Relaxed structures: TaMoFe4

In TaMoFe4, every Mo atom was replaced by Cr, Nb or W. Each began in the structure of TaMoFe4, and the atoms and the lattice relaxed within its symmetry.

TaMoFe4 (P-3m1), spin-polarized, relaxed in r2SCAN (VASP):
{"group": "P-3m1", "cell": {"a": 4.836, "c": 7.851}, "sites": [["Fe", "1a", 0, 0, 0], ["Fe", "1b", 0, 0, 0.5], ["Fe", "6i", 0.1695, 0.3389, 0.7502], ["Mo", "2d", "1/3", "2/3", 0.4478], ["Ta", "2d", "1/3", "2/3", 0.0688]]}

TaNbFe4 (P-3m1), spin-polarized, relaxed in PBEsol (VASP) (doubtful):
{"group": "P-3m1", "cell": {"a": 4.7, "c": 7.736}, "sites": [["Fe", "1a", 0, 0, 0], ["Fe", "1b", 0, 0, 0.5], ["Fe", "6i", 0.1708, 0.3415, 0.7507], ["Nb", "2d", "1/3", "2/3", 0.4338], ["Ta", "2d", "1/3", "2/3", 0.0658]]}

TaWFe4 (P-3m1), spin-polarized, relaxed in r2SCAN (VASP):
{"group": "P-3m1", "cell": {"a": 4.827, "c": 7.85}, "sites": [["Fe", "1a", 0, 0, 0], ["Fe", "1b", 0, 0, 0.5], ["Fe", "6i", 0.1696, 0.3391, 0.7495], ["Ta", "2d", "1/3", "2/3", 0.0688], ["W", "2d", "1/3", "2/3", 0.4479]]}

TaWFe4 (P-3m1), spin-polarized, relaxed in PBEsol (VASP) (doubtful):
{"group": "P-3m1", "cell": {"a": 4.658, "c": 7.699}, "sites": [["Fe", "1a", 0, 0, 0], ["Fe", "1b", 0, 0, 0.5], ["Fe", "6i", 0.1707, 0.3414, 0.7477], ["Ta", "2d", "1/3", "2/3", 0.0708], ["W", "2d", "1/3", "2/3", 0.4364]]}

TaCrFe4 (P-3m1), held on the lattice of TaMoFe4, spin-polarized, relaxed in r2SCAN (VASP):
{"group": "P-3m1", "cell": {"a": 4.836, "c": 7.851}, "sites": [["Cr", "2d", "1/3", "2/3", 0.443], ["Fe", "1a", 0, 0, 0], ["Fe", "1b", 0, 0, 0.5], ["Fe", "6i", 0.1695, 0.3391, 0.7493], ["Ta", "2d", "1/3", "2/3", 0.0748]]}

TaCrFe4 (P-3m1), held on the lattice of TaMoFe4, spin-polarized, relaxed in PBEsol (VASP) (doubtful):
{"group": "P-3m1", "cell": {"a": 4.657, "c": 7.689}, "sites": [["Cr", "2d", "1/3", "2/3", 0.4456], ["Fe", "1a", 0, 0, 0], ["Fe", "1b", 0, 0, 0.5], ["Fe", "6i", 0.171, 0.342, 0.7426], ["Ta", "2d", "1/3", "2/3", 0.0809]]}
